Relaxed crystal structures

HgCdO2 (Cmcm), relaxed in r2SCAN:
{"group": "Cmcm", "cell": {"a": 3.428, "b": 5.91, "c": 23.671}, "sites": [["Cd", "8f", 0, 0.3338, 0.0558], ["Hg", "8f", 0, 0.8428, 0.1807], ["O", "4a", 0, 0, 0], ["O", "8f", 0, 0.6731, 0.1072], ["O", "4c", 0, 0.0408, 0.25]]}

HgCd2O3 (C2/m), relaxed in r2SCAN:
{"group": "C2/m", "cell": {"a": 5.847, "b": 3.38, "c": 25.95, "beta": 93.6}, "sites": [["Cd", "4i", 0.681, 0, 0.0516], ["Cd", "4i", 0.0434, 0, 0.1549], ["Cd", "4i", 0.4048, 0, 0.2582], ["Hg", "4i", 0.9341, 0, 0.3739], ["Hg", "2c", 0, 0, 0.5], ["O", "2a", 0, 0, 0], ["O", "4i", 0.3619, 0, 0.1033], ["O", "4i", 0.7254, 0, 0.2065], ["O", "4i", 0.0797, 0, 0.3059], ["O", "4i", 0.7646, 0, 0.4391]]}

Ca4HgO5 (C2), relaxed in r2SCAN:
{"group": "C2", "cell": {"a": 5.928, "b": 3.417, "c": 28.368, "beta": 90.59}, "sites": [["Ca", "4c", 0.3357, 0.0026, 0.0486], ["Ca", "4c", 0.0071, 0.0027, 0.1457], ["Ca", "4c", 0.6787, 0.0027, 0.2428], ["Ca", "4c", 0.3512, 0, 0.3401], ["Hg", "4c", 0.6023, 0.2549, 0.4441], ["O", "2a", 0, 0.0027, 0], ["O", "4c", 0.6714, 0.0028, 0.0971], ["O", "4c", 0.3429, 0.0029, 0.1942], ["O", "4c", 0.0142, 0.0032, 0.2913], ["O", "4c", 0.6885, -0.0058, 0.3837], ["O", "2b", 0, 0.0733, 0.5]]}

Sr4HgO5 (C2), relaxed in r2SCAN:
{"group": "C2", "cell": {"a": 6.358, "b": 3.657, "c": 29.816, "beta": 90.72}, "sites": [["Sr", "4c", 0.3362, 0.0027, 0.0498], ["Sr", "4c", 0.0085, 0.0028, 0.1495], ["Sr", "4c", 0.681, 0.0025, 0.2491], ["Sr", "4c", 0.3544, 0, 0.3489], ["Hg", "4c", 0.6048, 0.2499, 0.4488], ["O", "2a", 0, 0.0026, 0], ["O", "4c", 0.6724, 0.0026, 0.0996], ["O", "4c", 0.3447, 0.0026, 0.1993], ["O", "4c", 0.0171, 0.0028, 0.2989], ["O", "4c", 0.6933, -0.0088, 0.3932], ["O", "2b", 0, 0.0567, 0.5]]}
